Relaxed structures: Fm-3m BaO(100) on Ia-3 Sc2O3(110)

9 cells of BaO(100) on 2 of Sc2O3(110), with [01-3] along [1-1-1]; the film is strained by +3.0% and −2.9% in the plane and +0.3% along its normal. The learned potential PET-MAD placed the film on the substrate, for up to three pairs of terminations. DFT then relaxed up to 6 Å on each side of the interface, with the rest of the substrate held and the rest of the film rigid, and the same atoms of each slab alone.

The interface (63 Ba, 207 O and 96 Sc atoms), relaxed in r2SCAN+rVV10:
366
Lattice="8.5228 0 0 2.8409 16.0708 0 0 0 51.84" pbc="T T F"
O 5.066 3.939 6.734
O 2.225 11.974 6.734
O 7.678 1.97 6.815
O 4.837 10.005 6.815
O 2.603 6.439 6.949
O 8.285 14.475 6.949
O 3.161 1.71 6.967
Sc 1.153 2.233 6.988
O 8.843 9.745 6.967
Sc 6.835 10.268 6.988
Sc 7.046 3.997 7.157
Sc 9.928 8.003 7.17
Sc 4.205 12.033 7.157
Sc 7.087 16.039 7.17
O 9.224 4.106 7.296
Sc 4.493 5.791 7.323
O 6.591 6.009 7.317
O 6.383 12.142 7.296
Sc 10.175 13.826 7.323
O 3.75 14.044 7.317
Sc 4.391 2.844 8.327
Sc 10.073 10.88 8.327
O 5.226 0.878 8.621
O 0.933 1.186 8.643
Sc 1.641 5.304 8.637
O 8.939 7.025 8.562
O 2.385 8.913 8.621
O 6.615 9.222 8.643
Sc 7.323 13.339 8.637
O 6.098 15.06 8.562
Sc 7.297 1.265 8.72
Sc 4.456 9.301 8.72
O 6.461 3.25 8.924
O 3.645 4.728 8.866
O 4.749 7.262 8.88
O 3.62 11.286 8.924
O 9.327 12.763 8.866
O 10.431 15.297 8.88
Sc 6.863 7.117 8.97
Sc 4.022 15.153 8.97
O 0.826 4.019 10.127
O 6.508 12.054 10.127
O 3.503 2.229 10.201
O 9.185 10.264 10.201
Sc 4.036 0.143 10.264
Sc 9.718 8.178 10.264
O 6.346 5.679 10.411
O 3.506 13.715 10.411
Sc 1.421 2.01 10.501
Sc 4.25 6.023 10.485
O 2.167 6.352 10.525
Sc 7.103 10.045 10.501
Sc 9.932 14.059 10.485
O 7.848 14.387 10.525
O 7.85 1.783 10.726
Sc 7.31 3.865 10.725
O 5.009 9.818 10.726
Sc 4.469 11.9 10.725
O 7.72 8.019 10.796
O 4.879 16.054 10.796
Sc 1.623 4.879 11.948
Sc 7.305 12.914 11.948
O 4.864 0.724 12.038
O 4.864 7.308 12.033
O 2.023 8.759 12.038
O 10.545 15.344 12.033
O 3.78 4.787 12.106
O 9.461 12.823 12.106
Sc 4.059 2.727 12.196
Sc 6.9 6.744 12.196
Sc 9.741 10.762 12.196
Sc 4.059 14.78 12.196
O 6.095 3.15 12.286
O 3.254 11.186 12.286
Sc 6.9 1.148 12.444
O 1.902 2.818 12.355
O 8.11 5.013 12.36
Sc 4.059 9.183 12.444
O 7.584 10.853 12.355
O 5.269 13.048 12.36
O 7.851 7.935 13.614
O 5.011 15.97 13.614
O 1.902 5.987 13.688
Sc 4.059 6.17 13.688
O 7.584 14.022 13.688
Sc 9.741 14.205 13.688
Sc 4.261 0 13.936
O 8.11 2.155 13.862
Sc 7.102 4.018 13.936
Sc 1.42 8.035 13.936
O 5.269 10.191 13.862
Sc 4.261 12.053 13.936
O 6.095 5.88 14.01
O 3.254 13.916 14.01
Sc 1.623 1.865 14.184
O 3.78 2.048 14.184
Sc 7.305 9.901 14.184
O 9.461 10.084 14.184
O 6.353 0.101 14.258
O 3.512 8.136 14.258
Sc 7.305 6.888 15.427
Sc 4.464 14.923 15.427
O 6.095 3.023 15.512
O 3.78 5.217 15.517
O 3.254 11.058 15.512
O 9.462 13.253 15.517
O 8.11 4.885 15.586
O 5.269 12.921 15.586
Sc 7.305 1.291 15.676
Sc 1.623 5.309 15.676
Sc 4.464 9.327 15.676
Sc 7.305 13.344 15.676
O 0.818 0.727 15.839
O 1.902 3.248 15.766
O 9.341 7.311 15.834
O 6.5 8.762 15.839
O 7.584 11.284 15.766
O 6.5 15.347 15.834
Sc 4.059 3.157 15.924
Sc 9.741 11.192 15.924
O 3.659 8.032 17.093
O 9.341 16.068 17.093
Sc 6.9 4.161 17.167
O 6.353 6.255 17.167
Sc 4.059 12.197 17.167
O 3.512 14.29 17.167
O 3.512 1.679 17.342
O 9.194 9.715 17.342
Sc 1.421 2.009 17.415
Sc 4.261 6.027 17.415
Sc 7.102 10.044 17.415
Sc 9.943 14.062 17.415
O 7.852 2.338 17.489
O 5.011 10.374 17.489
O 4.864 4.021 17.738
O 2.17 5.798 17.664
Sc 1.623 7.892 17.664
O 10.545 12.056 17.738
O 7.851 13.833 17.664
Sc 7.305 15.928 17.664
Sc 7.305 0.861 18.907
Sc 4.464 8.896 18.907
O 2.023 3.291 18.991
O 7.705 4.742 18.997
O 7.705 11.326 18.991
O 4.864 12.777 18.997
O 0.939 0.77 19.065
O 6.62 8.805 19.065
Sc 4.059 2.727 19.155
Sc 6.9 6.744 19.155
O 8.935 7.168 19.245
Sc 9.741 10.762 19.155
Sc 4.059 14.78 19.155
O 6.095 15.203 19.245
O 5.269 0.995 19.319
O 4.743 6.836 19.314
O 2.428 9.03 19.319
O 10.425 14.871 19.314
Sc 1.218 5.165 19.403
Sc 6.9 13.201 19.403
O 7.584 1.969 20.646
Sc 1.218 2.152 20.646
O 5.011 3.917 20.573
O 4.743 10.005 20.646
Sc 6.9 10.188 20.646
O 2.17 11.952 20.573
O 2.428 6.173 20.821
O 8.11 14.208 20.821
Sc 4.261 0 20.895
Sc 7.102 4.018 20.895
Sc 1.421 8.035 20.895
Sc 4.261 12.053 20.895
O 3.254 1.862 20.968
O 8.935 9.898 20.968
Sc 4.464 5.883 21.143
O 6.62 6.066 21.143
Sc 10.146 13.919 21.143
O 3.78 14.101 21.143
O 9.194 4.119 21.217
O 6.353 12.154 21.217
O 0.994 1.142 22.432
Sc 4.508 2.87 22.369
O 6.562 9.187 22.431
Sc 10.109 10.918 22.419
O 5.329 0.859 22.501
O 8.88 7.024 22.462
O 6.138 15.087 22.472
Sc 7.366 1.262 22.603
Sc 1.64 5.309 22.63
O 2.376 8.893 22.579
Sc 4.395 9.322 22.618
Sc 7.335 13.37 22.571
O 4.697 7.265 22.681
O 6.544 3.288 22.767
O 3.645 4.73 22.766
Sc 6.824 7.154 22.836
O 3.624 11.329 22.813
O 9.36 12.792 22.824
O 10.465 15.275 22.795
Sc 4.085 15.18 22.88
O 6.427 12.005 23.898
O 0.926 3.991 24.041
Sc 4.213 0.175 24.138
O 3.656 2.223 24.121
Sc 9.61 8.129 24.084
O 9.037 10.208 24.078
O 6.274 5.68 24.23
Sc 1.577 2.036 24.316
Sc 6.947 9.992 24.289
Sc 4.183 6.02 24.373
O 2.144 6.375 24.444
O 3.57 13.726 24.362
O 7.909 14.393 24.42
O 8.003 1.793 24.524
Sc 7.392 3.939 24.541
O 4.887 9.762 24.629
Sc 10.019 14.023 24.568
O 2.187 0.022 24.681
O 7.576 8.032 24.74
Sc 4.34 11.829 24.737
Sc 7.281 12.764 25.506
O 3.765 4.748 25.911
Sc 1.657 4.775 25.917
O 4.771 7.309 25.923
O 9.303 12.639 25.942
O 5.128 0.763 25.977
Sc 6.754 6.721 25.967
O 1.629 8.621 26.003
Sc 4.394 14.852 26.045
Sc 4.28 2.812 26.123
O 6.302 3.183 26.051
O 8.174 5.253 26.079
Sc 9.354 10.598 26.134
O 3.036 10.976 26.134
Sc 7.105 1.176 26.168
O 1.989 2.739 26.19
Sc 3.556 8.975 26.212
O 7.281 10.787 26.157
O 5.429 13.107 26.217
O 10.874 15.342 26.153
O 5.217 15.462 27.926
O 7.596 1.511 28.147
O 1.593 5.006 28.13
O 6.738 6.876 28.075
Ba 7.283 4.138 28.228
Ba 4.098 5.984 28.176
O 3.546 8.604 28.215
Ba 6.036 9.659 28.151
O 4.361 2.874 28.263
Ba 9.303 7.668 28.254
O 8.952 10.257 28.304
Ba 2.355 11.92 28.468
Ba 5.042 0.359 28.554
Ba 1.883 2.41 28.581
Ba 6.679 13.243 28.6
Ba 2.824 15.361 28.83
O 9.183 14.102 28.963
O 4.9 11.633 29.12
Ba 3.16 8.875 30.915
Ba 4.73 3.384 31.129
O 3.921 6.007 31.109
O 9.047 7.824 31.108
Ba 8.153 10.327 31.068
O 7.351 4.213 31.182
Ba 1.383 5.251 31.205
Ba 6.434 6.911 31.201
O 5.593 0.81 31.295
O 2.18 2.523 31.323
O 10.503 11.414 31.332
O 6.811 13.504 31.323
Ba 8.096 1.677 31.412
O 5.678 9.361 31.396
Ba 4.501 12.291 31.435
Ba 9.389 13.951 31.426
O 3.409 15.134 31.399
Ba 5.924 15.925 31.456
Ba 5.745 0.699 34.04
O 8.27 1.592 34.04
Ba 2.273 2.484 34.04
O 4.798 3.377 34.04
Ba 7.323 4.27 34.04
O 1.326 5.163 34.04
Ba 3.851 6.056 34.04
O 6.376 6.949 34.04
Ba 8.901 7.841 34.04
O 2.904 8.734 34.04
Ba 5.429 9.627 34.04
O 7.955 10.52 34.04
Ba 10.48 11.413 34.04
O 4.482 12.306 34.04
Ba 7.008 13.198 34.04
O 9.533 14.091 34.04
Ba 3.535 14.984 34.04
O 6.061 15.877 34.04
O 5.745 0.699 36.807
Ba 8.27 1.592 36.807
O 2.273 2.484 36.807
Ba 4.798 3.377 36.807
O 7.323 4.27 36.807
Ba 1.326 5.163 36.807
O 3.851 6.056 36.807
Ba 6.376 6.949 36.807
O 8.901 7.841 36.807
Ba 2.904 8.734 36.807
O 5.429 9.627 36.807
Ba 7.955 10.52 36.807
O 10.48 11.413 36.807
Ba 4.482 12.306 36.807
O 7.008 13.198 36.807
Ba 9.533 14.091 36.807
O 3.535 14.984 36.807
Ba 6.061 15.877 36.807
Ba 5.745 0.699 39.574
O 8.27 1.592 39.574
Ba 2.273 2.484 39.574
O 4.798 3.377 39.574
Ba 7.323 4.27 39.574
O 1.326 5.163 39.574
Ba 3.851 6.056 39.574
O 6.376 6.949 39.574
Ba 8.901 7.841 39.574
O 2.904 8.734 39.574
Ba 5.429 9.627 39.574
O 7.955 10.52 39.574
Ba 10.48 11.413 39.574
O 4.482 12.306 39.574
Ba 7.008 13.198 39.574
O 9.533 14.091 39.574
Ba 3.535 14.984 39.574
O 6.061 15.877 39.574
O 5.743 0.699 42.417
Ba 8.27 1.597 42.355
O 2.271 2.485 42.417
Ba 4.797 3.382 42.355
O 7.321 4.271 42.417
Ba 1.325 5.168 42.355
O 3.849 6.056 42.417
Ba 6.376 6.953 42.355
O 8.9 7.842 42.417
Ba 2.903 8.739 42.355
O 5.427 9.627 42.417
Ba 7.954 10.525 42.355
O 10.478 11.413 42.417
Ba 4.482 12.31 42.355
O 7.006 13.199 42.417
Ba 9.532 14.096 42.355
O 3.533 14.984 42.417
Ba 6.06 15.882 42.355
O 8.275 1.575 44.947
O 4.802 3.361 44.947
O 1.33 5.147 44.947
O 6.381 6.932 44.947
O 2.908 8.718 44.947
O 7.959 10.504 44.947
O 4.487 12.289 44.947
O 9.537 14.075 44.947
O 6.065 15.861 44.947
Ba 5.744 0.701 45.091
Ba 2.272 2.486 45.091
Ba 7.323 4.272 45.091
Ba 3.85 6.057 45.091
Ba 8.901 7.843 45.091
Ba 5.429 9.629 45.091
Ba 10.479 11.414 45.091
Ba 7.007 13.2 45.091
Ba 3.535 14.986 45.091

The strained slab of Fm-3m BaO(100) alone (63 Ba and 63 O atoms), relaxed in r2SCAN+rVV10:
126
Lattice="8.5228 0 0 2.8409 16.0708 0 0 0 30.24" pbc="T T F"
Ba 5.739 0.735 6.851
Ba 2.267 2.521 6.851
Ba 7.318 4.307 6.851
Ba 3.846 6.093 6.851
Ba 8.896 7.878 6.851
Ba 5.424 9.665 6.851
Ba 10.475 11.45 6.851
Ba 7.003 13.235 6.851
Ba 3.53 15.02 6.851
O 8.327 1.453 6.989
O 4.855 3.239 6.988
O 1.382 5.024 6.989
O 6.432 6.81 6.989
O 2.959 8.596 6.989
O 8.01 10.381 6.989
O 4.537 12.167 6.989
O 9.589 13.953 6.989
O 6.117 15.738 6.989
O 5.755 0.694 9.5
O 2.283 2.479 9.499
O 7.333 4.265 9.5
O 3.861 6.051 9.5
O 8.911 7.836 9.499
O 5.439 9.623 9.499
O 10.489 11.408 9.5
O 7.017 13.193 9.5
O 3.545 14.979 9.5
Ba 8.269 1.619 9.578
Ba 4.796 3.403 9.578
Ba 1.325 5.189 9.578
Ba 6.374 6.975 9.578
Ba 2.902 8.761 9.578
Ba 7.954 10.545 9.578
Ba 4.481 12.332 9.579
Ba 9.531 14.118 9.578
Ba 6.059 15.902 9.578
Ba 5.752 0.703 12.358
O 8.277 1.596 12.358
Ba 2.28 2.489 12.358
O 4.805 3.382 12.358
Ba 7.33 4.274 12.358
O 1.333 5.167 12.358
Ba 3.858 6.06 12.358
O 6.383 6.953 12.358
Ba 8.908 7.846 12.358
O 2.911 8.739 12.358
Ba 5.436 9.631 12.358
O 7.961 10.524 12.358
Ba 10.487 11.417 12.358
O 4.489 12.31 12.358
Ba 7.014 13.203 12.358
O 9.54 14.095 12.358
Ba 3.542 14.988 12.358
O 6.067 15.881 12.358
O 5.752 0.703 15.125
Ba 8.277 1.596 15.125
O 2.28 2.489 15.125
Ba 4.805 3.382 15.125
O 7.33 4.274 15.125
Ba 1.333 5.167 15.125
O 3.858 6.06 15.125
Ba 6.383 6.953 15.125
O 8.908 7.846 15.125
Ba 2.911 8.739 15.125
O 5.436 9.631 15.125
Ba 7.961 10.524 15.125
O 10.487 11.417 15.125
Ba 4.489 12.31 15.125
O 7.014 13.203 15.125
Ba 9.54 14.095 15.125
O 3.542 14.988 15.125
Ba 6.067 15.881 15.125
Ba 5.752 0.703 17.892
O 8.277 1.596 17.892
Ba 2.28 2.489 17.892
O 4.805 3.382 17.892
Ba 7.33 4.274 17.892
O 1.333 5.167 17.892
Ba 3.858 6.06 17.892
O 6.383 6.953 17.892
Ba 8.908 7.846 17.892
O 2.911 8.739 17.892
Ba 5.436 9.631 17.892
O 7.961 10.524 17.892
Ba 10.487 11.417 17.892
O 4.489 12.31 17.892
Ba 7.014 13.203 17.892
O 9.54 14.095 17.892
Ba 3.542 14.988 17.892
O 6.067 15.881 17.892
O 5.75 0.704 20.735
Ba 8.277 1.601 20.673
O 2.278 2.489 20.735
Ba 4.804 3.386 20.673
O 7.328 4.275 20.735
Ba 1.332 5.172 20.673
O 3.856 6.061 20.735
Ba 6.383 6.958 20.673
O 8.907 7.846 20.735
Ba 2.91 8.743 20.673
O 5.434 9.632 20.735
Ba 7.961 10.529 20.673
O 10.485 11.418 20.735
Ba 4.489 12.315 20.673
O 7.013 13.203 20.735
Ba 9.539 14.1 20.673
O 3.54 14.989 20.735
Ba 6.067 15.886 20.673
O 8.282 1.58 23.265
O 4.809 3.365 23.265
O 1.337 5.151 23.265
O 6.388 6.937 23.265
O 2.915 8.722 23.265
O 7.966 10.508 23.265
O 4.494 12.294 23.265
O 9.544 14.079 23.265
O 6.072 15.865 23.265
Ba 5.751 0.705 23.409
Ba 2.279 2.49 23.409
Ba 7.33 4.276 23.409
Ba 3.857 6.062 23.409
Ba 8.908 7.848 23.409
Ba 5.436 9.633 23.409
Ba 10.486 11.419 23.409
Ba 7.014 13.204 23.409
Ba 3.542 14.99 23.409

The interface (63 Ba, 207 O and 96 Sc atoms), relaxed in r2SCAN+rVV10:
366
Lattice="8.5228 0 0 2.8409 16.0708 0 0 0 51.84" pbc="T T F"
O 0.885 1.275 6.775
O 8.838 6.831 6.769
O 6.566 9.31 6.775
O 5.997 14.866 6.769
O 5.252 0.991 6.86
Sc 4.626 2.942 6.891
O 3.568 4.7 6.932
O 2.411 9.026 6.86
Sc 10.308 10.978 6.891
O 9.25 12.736 6.932
Sc 7.327 1.28 7.076
O 6.525 3.292 7.088
Sc 1.642 5.369 7.053
O 4.826 7.355 7.131
Sc 4.486 9.315 7.076
O 3.684 11.327 7.088
Sc 7.324 13.404 7.053
O 10.508 15.391 7.131
Sc 6.908 7.319 7.22
Sc 4.067 15.355 7.22
Sc 4.08 0.155 8.273
O 0.819 4.048 8.255
Sc 9.762 8.191 8.273
O 6.501 12.084 8.255
O 3.53 2.274 8.414
O 9.212 10.309 8.414
Sc 4.32 6.022 8.514
Sc 10.002 14.057 8.514
Sc 1.431 2.044 8.578
O 6.374 5.714 8.563
Sc 7.113 10.079 8.578
O 3.533 13.749 8.563
O 2.201 6.366 8.681
O 7.883 14.401 8.681
O 2.016 0.049 8.934
O 7.886 1.825 8.943
Sc 7.308 3.912 8.874
O 7.698 8.085 8.934
O 5.045 9.86 8.943
Sc 4.467 11.947 8.874
Sc 1.647 4.875 10.145
Sc 7.329 12.911 10.145
O 4.854 0.717 10.175
O 4.861 7.302 10.192
O 2.013 8.752 10.175
O 10.543 15.338 10.192
O 3.778 4.79 10.262
O 9.46 12.826 10.262
Sc 4.061 2.735 10.388
O 6.09 3.157 10.446
Sc 6.884 6.75 10.363
Sc 9.743 10.771 10.388
O 3.248 11.193 10.446
Sc 4.043 14.786 10.363
O 1.901 2.85 10.521
O 8.123 5.02 10.521
O 7.583 10.886 10.521
O 5.282 13.055 10.521
Sc 6.887 1.134 10.613
Sc 4.046 9.169 10.613
O 1.902 5.987 11.831
Sc 4.059 6.17 11.831
O 7.851 7.935 11.758
O 7.584 14.022 11.831
Sc 9.741 14.205 11.831
O 5.011 15.97 11.758
O 8.11 2.155 12.006
O 5.269 10.191 12.006
Sc 4.261 0 12.08
Sc 7.102 4.018 12.08
Sc 1.42 8.035 12.08
Sc 4.261 12.053 12.08
O 6.095 5.88 12.153
O 3.254 13.916 12.153
Sc 1.623 1.865 12.328
O 3.78 2.048 12.328
Sc 7.305 9.901 12.328
O 9.461 10.084 12.328
O 6.353 0.101 12.402
O 3.512 8.136 12.402
Sc 7.305 6.888 13.571
Sc 4.464 14.923 13.571
O 6.095 3.023 13.656
O 8.11 4.885 13.729
O 3.78 5.217 13.661
O 3.254 11.058 13.656
O 5.269 12.921 13.729
O 9.462 13.253 13.661
Sc 7.305 1.291 13.819
Sc 1.623 5.309 13.819
Sc 4.464 9.327 13.819
Sc 7.305 13.344 13.819
O 1.902 3.248 13.909
O 7.584 11.284 13.909
O 0.818 0.727 13.983
O 9.341 7.311 13.978
O 6.5 8.762 13.983
O 6.5 15.347 13.978
Sc 4.059 3.157 14.068
Sc 9.741 11.192 14.068
O 3.659 8.032 15.237
O 9.341 16.068 15.237
Sc 6.9 4.161 15.311
O 6.353 6.255 15.311
Sc 4.059 12.197 15.311
O 3.512 14.29 15.311
O 3.512 1.679 15.485
O 9.194 9.715 15.485
Sc 1.421 2.009 15.559
O 7.852 2.338 15.633
Sc 4.261 6.027 15.559
Sc 7.102 10.044 15.559
O 5.011 10.374 15.633
Sc 9.943 14.062 15.559
O 2.17 5.798 15.807
Sc 1.623 7.892 15.807
O 7.851 13.833 15.807
Sc 7.305 15.928 15.807
O 4.864 4.021 15.881
O 10.545 12.056 15.881
Sc 7.305 0.861 17.05
O 2.023 3.291 17.135
O 7.705 4.742 17.14
Sc 4.464 8.896 17.05
O 7.705 11.326 17.135
O 4.864 12.777 17.14
O 0.939 0.77 17.209
O 6.62 8.805 17.209
Sc 4.059 2.727 17.299
Sc 6.9 6.744 17.299
Sc 9.741 10.762 17.299
Sc 4.059 14.78 17.299
O 8.935 7.168 17.389
O 6.095 15.203 17.389
O 5.269 0.995 17.462
Sc 1.218 5.165 17.547
O 4.743 6.836 17.457
O 2.428 9.03 17.462
Sc 6.9 13.201 17.547
O 10.425 14.871 17.457
O 5.011 3.917 18.716
O 2.17 11.952 18.716
O 7.584 1.969 18.79
Sc 1.218 2.152 18.79
O 4.743 10.005 18.79
Sc 6.9 10.188 18.79
Sc 4.261 0 19.038
Sc 7.102 4.018 19.038
O 2.428 6.173 18.965
Sc 1.421 8.035 19.038
Sc 4.261 12.053 19.038
O 8.11 14.208 18.965
O 3.254 1.862 19.112
O 8.935 9.898 19.112
Sc 4.464 5.883 19.287
O 6.62 6.066 19.287
Sc 10.146 13.919 19.287
O 3.78 14.101 19.287
O 9.194 4.119 19.36
O 6.353 12.154 19.36
Sc 4.464 2.87 20.53
Sc 10.146 10.905 20.53
O 0.939 1.2 20.62
O 8.935 7.04 20.614
O 6.62 9.235 20.62
O 6.095 15.076 20.614
O 5.269 0.867 20.688
O 2.428 8.903 20.688
Sc 7.305 1.291 20.778
Sc 1.623 5.309 20.778
Sc 4.464 9.327 20.778
Sc 7.305 13.344 20.778
O 6.5 3.294 20.937
O 3.659 4.745 20.942
O 4.743 7.266 20.868
O 3.659 11.329 20.937
O 9.341 12.78 20.942
O 10.425 15.301 20.868
Sc 6.9 7.174 21.026
Sc 4.059 15.21 21.026
Sc 4.065 0.137 22.195
O 3.526 2.236 22.218
O 0.869 4.017 22.191
O 9.12 10.261 22.224
O 6.414 12.084 22.191
Sc 9.703 8.186 22.273
O 6.363 5.687 22.442
Sc 1.464 2.013 22.519
Sc 4.283 6.063 22.519
Sc 7.038 10.037 22.493
O 3.514 13.749 22.469
Sc 9.942 14.041 22.47
O 2.206 6.383 22.573
O 7.823 14.389 22.572
Sc 7.387 3.893 22.722
O 7.916 1.803 22.754
O 4.954 9.81 22.756
Sc 4.409 11.908 22.767
O 7.66 8.04 22.858
O 4.893 16.061 22.893
O 5.081 0.807 23.853
Sc 1.755 4.94 24.016
Sc 7.206 12.901 24.008
O 10.552 15.355 24.04
Sc 4.235 2.833 24.114
O 1.892 8.747 24.105
O 9.351 12.787 24.066
O 3.866 4.839 24.15
O 4.883 7.327 24.152
Sc 9.58 10.7 24.246
Sc 6.866 6.709 24.296
O 3.091 11.139 24.28
O 2.076 2.89 24.358
O 6.296 3.167 24.4
O 8.243 5.103 24.356
O 7.445 10.846 24.373
Sc 4.068 14.783 24.404
Sc 3.949 9.152 24.5
O 5.133 12.988 24.544
Sc 7.087 1.208 24.579
Sc 4.361 0.038 25.499
Sc 9.607 14.282 25.474
O 7.526 14.117 25.61
O 1.961 5.909 25.838
O 7.677 7.865 25.8
O 5.119 16.041 25.751
O 8.393 2.157 25.891
Sc 7.465 4.08 25.877
O 6.065 5.551 25.945
Sc 4.08 6.237 25.863
O 5.091 10.254 25.923
Sc 3.875 11.941 25.91
O 4.061 2.05 25.998
O 2.942 13.768 26.017
Sc 2.003 1.935 26.139
Sc 9.841 7.994 26.123
Sc 7.11 9.755 26.114
O 3.379 8.13 26.189
O 9.217 10.076 26.181
O 6.314 0.064 26.256
O 7.714 4.189 27.942
O 3.291 11.588 27.938
Ba 4.975 3.378 27.981
O 4.275 6.055 28.037
O 2.23 2.58 28.077
Ba 6.992 6.809 28.125
O 9.692 7.857 28.179
O 6.794 9.711 28.163
Ba 4.07 9.032 28.286
Ba 8.268 1.543 28.361
Ba 1.792 5.221 28.357
Ba 7.043 15.604 28.542
Ba 9.231 10.623 28.61
Ba 5.812 12.342 28.572
Ba 10.833 13.947 28.56
O 8.281 13.184 28.814
O 4.703 14.581 28.995
O 5.85 1.355 29.075
Ba 3.032 2.513 31.044
O 2.112 5.054 31.149
O 7.231 6.815 31.069
Ba 9.788 7.784 31.102
O 0.496 1.667 31.24
Ba 8.02 4.226 31.184
Ba 4.638 6.024 31.156
O 3.802 8.72 31.163
Ba 6.418 9.502 31.228
O 5.542 11.935 31.19
O 8.991 10.313 31.317
Ba 7.964 13.197 31.346
O 10.565 13.882 31.321
Ba 4.369 15.187 31.335
O 6.961 15.706 31.302
Ba 6.454 0.797 31.382
O 5.453 3.568 31.426
Ba 2.973 11.387 31.372
O 6.603 0.663 34.006
Ba 0.606 1.556 34.006
O 3.131 2.448 34.006
Ba 5.656 3.341 34.006
O 8.182 4.234 34.006
Ba 2.184 5.127 34.006
O 4.709 6.02 34.006
Ba 7.235 6.913 34.006
O 9.76 7.805 34.006
Ba 3.762 8.698 34.006
O 6.288 9.591 34.006
Ba 8.813 10.484 34.006
O 2.815 11.377 34.006
Ba 5.341 12.27 34.006
O 7.866 13.162 34.006
Ba 10.391 14.055 34.006
O 4.394 14.948 34.006
Ba 6.919 15.841 34.006
Ba 6.603 0.663 36.774
O 0.606 1.556 36.774
Ba 3.131 2.448 36.774
O 5.656 3.341 36.774
Ba 8.182 4.234 36.774
O 2.184 5.127 36.774
Ba 4.709 6.02 36.774
O 7.235 6.913 36.774
Ba 9.76 7.805 36.774
O 3.762 8.698 36.774
Ba 6.288 9.591 36.774
O 8.813 10.484 36.774
Ba 2.815 11.377 36.774
O 5.341 12.27 36.774
Ba 7.866 13.162 36.774
O 10.391 14.055 36.774
Ba 4.394 14.948 36.774
O 6.919 15.841 36.774
O 6.603 0.663 39.541
Ba 0.606 1.556 39.541
O 3.131 2.448 39.541
Ba 5.656 3.341 39.541
O 8.182 4.234 39.541
Ba 2.184 5.127 39.541
O 4.709 6.02 39.541
Ba 7.235 6.913 39.541
O 9.76 7.805 39.541
Ba 3.762 8.698 39.541
O 6.288 9.591 39.541
Ba 8.813 10.484 39.541
O 2.815 11.377 39.541
Ba 5.341 12.27 39.541
O 7.866 13.162 39.541
Ba 10.391 14.055 39.541
O 4.394 14.948 39.541
Ba 6.919 15.841 39.541
Ba 6.603 0.668 42.322
Ba 3.131 2.453 42.322
Ba 8.181 4.239 42.322
Ba 4.709 6.025 42.322
Ba 9.759 7.81 42.322
Ba 6.287 9.596 42.322
Ba 2.815 11.382 42.322
Ba 7.866 13.167 42.322
Ba 4.393 14.953 42.322
O 0.604 1.556 42.384
O 5.655 3.342 42.384
O 2.182 5.127 42.384
O 7.233 6.913 42.384
O 3.76 8.699 42.384
O 8.811 10.484 42.384
O 5.339 12.27 42.384
O 10.389 14.056 42.384
O 6.917 15.841 42.384
O 6.608 0.647 44.914
O 3.136 2.432 44.914
O 8.186 4.218 44.914
O 4.714 6.003 44.914
O 9.764 7.789 44.914
O 6.292 9.575 44.914
O 2.82 11.361 44.914
O 7.871 13.146 44.914
O 4.398 14.932 44.914
Ba 0.605 1.557 45.057
Ba 5.656 3.343 45.057
Ba 2.184 5.129 45.057
Ba 7.234 6.914 45.057
Ba 3.762 8.7 45.057
Ba 8.812 10.486 45.057
Ba 5.34 12.271 45.057
Ba 10.391 14.057 45.057
Ba 6.918 15.842 45.057
